Relaxed structures: P63/mmc RhTe(10-11) on P-3m1 La2O3(01-11)

1 cell of RhTe(10-11) on 1 of La2O3(01-11), with [1-210] along [2-1-10]; the film is strained by +4.4% and −2.0% in the plane and −1.2% along its normal. The learned potential PET-MAD placed the film on the substrate, for up to three pairs of terminations. DFT then relaxed up to 6 Å on each side of the interface, with the rest of the substrate held and the rest of the film rigid, and the same atoms of each slab alone.

The interface (14 La, 21 O, 8 Rh and 8 Te atoms), relaxed in r2SCAN+rVV10:
51
Lattice="3.9241 0 0 1.9621 6.9629 0 0 0 44.8" pbc="T T F"
O 1.96 5.966 6.865
La 3.919 4.836 7.45
O 1.967 2.831 7.875
La 3.922 1.047 8.01
O 3.924 6.905 8.656
O 3.925 4.345 9.724
La 1.961 3.181 10.346
O 3.923 1.306 10.555
La 3.925 6.434 10.937
O 1.964 5.313 11.579
O 1.962 2.653 12.673
La 3.924 1.525 13.341
O 3.924 6.634 13.602
La 1.962 4.781 13.863
O 3.924 3.653 14.53
O 3.924 0.994 15.639
La 3.924 6.83 16.307
O 1.962 4.976 16.568
La 3.924 3.122 16.829
O 1.962 1.995 17.497
O 3.924 6.298 18.605
La 1.962 5.171 19.273
O 3.924 3.317 19.534
La 1.962 1.463 19.795
O 3.924 0.336 20.463
O 1.963 4.573 21.55
La 3.925 3.473 22.259
O 1.962 1.653 22.664
La 1.963 6.734 22.787
O 3.925 5.564 23.409
O 3.925 3.017 24.599
O 3.924 0.077 25.205
La 1.963 1.879 25.25
La 3.927 5.156 25.695
O 1.964 4.057 26.439
Te 3.919 2.285 28.402
Rh 1.94 4.203 28.632
Te 3.93 6.027 28.869
Rh 1.94 1.587 30.136
Te 1.923 4.132 31.225
Rh 3.904 5.983 31.523
Te 3.906 0.961 31.786
Rh 3.884 3.446 32.947
Te 3.89 6.074 34.13
Rh 3.887 1.039 34.423
Te 1.931 2.922 34.727
Rh 1.928 5.568 35.76
Rh 1.924 0.576 36.53
Rh 1.942 3.242 37.256
Te 3.896 5.061 37.667
Te 3.894 1.512 37.998

The slab of P-3m1 La2O3(01-11) alone (14 La and 21 O atoms), relaxed in r2SCAN+rVV10:
35
Lattice="3.9241 0 0 1.9621 6.9629 0 0 0 33.6" pbc="T T F"
O 1.96 5.966 7.095
La 3.919 4.836 7.68
O 1.967 2.831 8.105
La 3.922 1.047 8.239
O 3.924 6.905 8.885
O 3.925 4.345 9.953
La 1.961 3.181 10.576
O 3.923 1.306 10.784
La 3.925 6.434 11.166
O 1.964 5.313 11.809
O 1.962 2.653 12.903
La 3.924 1.525 13.57
O 3.924 6.634 13.831
La 1.962 4.781 14.092
O 3.924 3.653 14.76
O 3.924 0.994 15.869
La 3.924 6.83 16.536
O 1.962 4.976 16.797
La 3.924 3.122 17.059
O 1.962 1.995 17.726
O 3.924 6.298 18.835
La 1.962 5.171 19.502
O 3.924 3.317 19.764
La 1.962 1.463 20.025
O 3.924 0.336 20.692
O 1.962 4.615 21.786
La 3.924 3.499 22.454
O 1.962 1.663 22.828
La 1.962 6.748 23.029
O 3.925 5.593 23.668
O 3.924 3.007 24.743
La 1.962 1.895 25.396
O 3.926 0.128 25.524
La 3.924 5.069 25.94
O 1.962 3.956 26.546

The strained slab of P63/mmc RhTe(10-11) alone (8 Rh and 8 Te atoms), relaxed in r2SCAN+rVV10:
16
Lattice="3.9241 0 0 1.9621 6.9629 0 0 0 23.04" pbc="T T F"
Te 3.917 2.75 6.678
Te 3.933 6.316 7.067
Rh 1.979 4.517 7.272
Rh 1.956 1.828 8.368
Te 1.956 4.172 9.748
Rh 3.937 5.986 9.781
Te 3.918 1.04 10.045
Rh 3.908 3.614 11.458
Te 3.91 6.134 12.475
Rh 3.906 1.099 12.768
Te 1.95 2.982 13.072
Rh 1.947 5.628 14.105
Rh 1.943 0.636 14.875
Rh 1.961 3.302 15.601
Te 3.915 5.121 16.012
Te 3.913 1.572 16.343

The interface (14 La, 21 O, 8 Rh and 8 Te atoms), relaxed in r2SCAN+rVV10:
51
Lattice="3.9241 0 0 1.9621 6.9629 0 0 0 44.8" pbc="T T F"
O 1.96 5.966 7.033
La 3.919 4.836 7.618
O 1.967 2.831 8.043
La 3.922 1.047 8.177
O 3.924 6.905 8.823
O 3.925 4.345 9.891
La 1.961 3.181 10.513
O 3.923 1.306 10.722
La 3.925 6.434 11.104
O 1.964 5.313 11.746
O 1.962 2.653 12.84
La 3.924 1.525 13.508
O 3.924 6.634 13.769
La 1.962 4.781 14.03
O 3.924 3.653 14.698
O 3.924 0.994 15.806
La 3.924 6.83 16.474
O 1.962 4.976 16.735
La 3.924 3.122 16.996
O 1.962 1.995 17.664
O 3.924 6.298 18.773
La 1.962 5.171 19.44
O 3.924 3.317 19.701
La 1.962 1.463 19.962
O 3.924 0.336 20.63
O 1.963 4.604 21.724
La 3.925 3.487 22.415
O 1.962 1.645 22.762
La 1.964 6.748 22.94
O 3.927 5.589 23.577
O 3.923 2.98 24.724
O 0.01 0.032 25.447
La 1.96 1.893 25.411
La 3.923 5.134 25.878
O 1.961 4 26.524
Rh 3.928 0.261 27.645
Rh 1.952 4.452 28.642
Te 3.92 2.568 28.751
Te 3.932 6.412 29.027
Rh 1.959 2.318 30.577
Te 1.952 4.801 31.357
Rh 3.922 6.603 31.655
Te 3.921 1.494 32.088
Rh 3.91 4.085 33.136
Te 3.904 6.628 34.413
Rh 3.911 1.624 34.687
Te 1.949 3.507 34.779
Rh 1.941 5.876 36.107
Rh 1.939 3.174 37.271
Te 3.9 1.406 37.368
Te 3.9 4.984 37.816

The strained slab of P63/mmc RhTe(10-11) alone (8 Rh and 8 Te atoms), relaxed in r2SCAN+rVV10:
16
Lattice="3.9241 0 0 1.9621 6.9629 0 0 0 23.04" pbc="T T F"
Te 3.919 6.067 6.678
Te 3.929 2.482 7.078
Rh 1.962 4.279 7.361
Rh 1.965 6.943 8.197
Rh 1.949 2.06 9.016
Te 1.965 4.685 9.892
Rh 3.906 6.572 10.368
Te 3.92 1.447 10.588
Rh 3.929 4.07 11.686
Te 3.923 6.612 12.964
Rh 3.931 1.609 13.238
Te 1.968 3.492 13.33
Rh 1.96 5.861 14.657
Rh 1.959 3.159 15.821
Te 3.919 1.391 15.918
Te 3.92 4.969 16.367
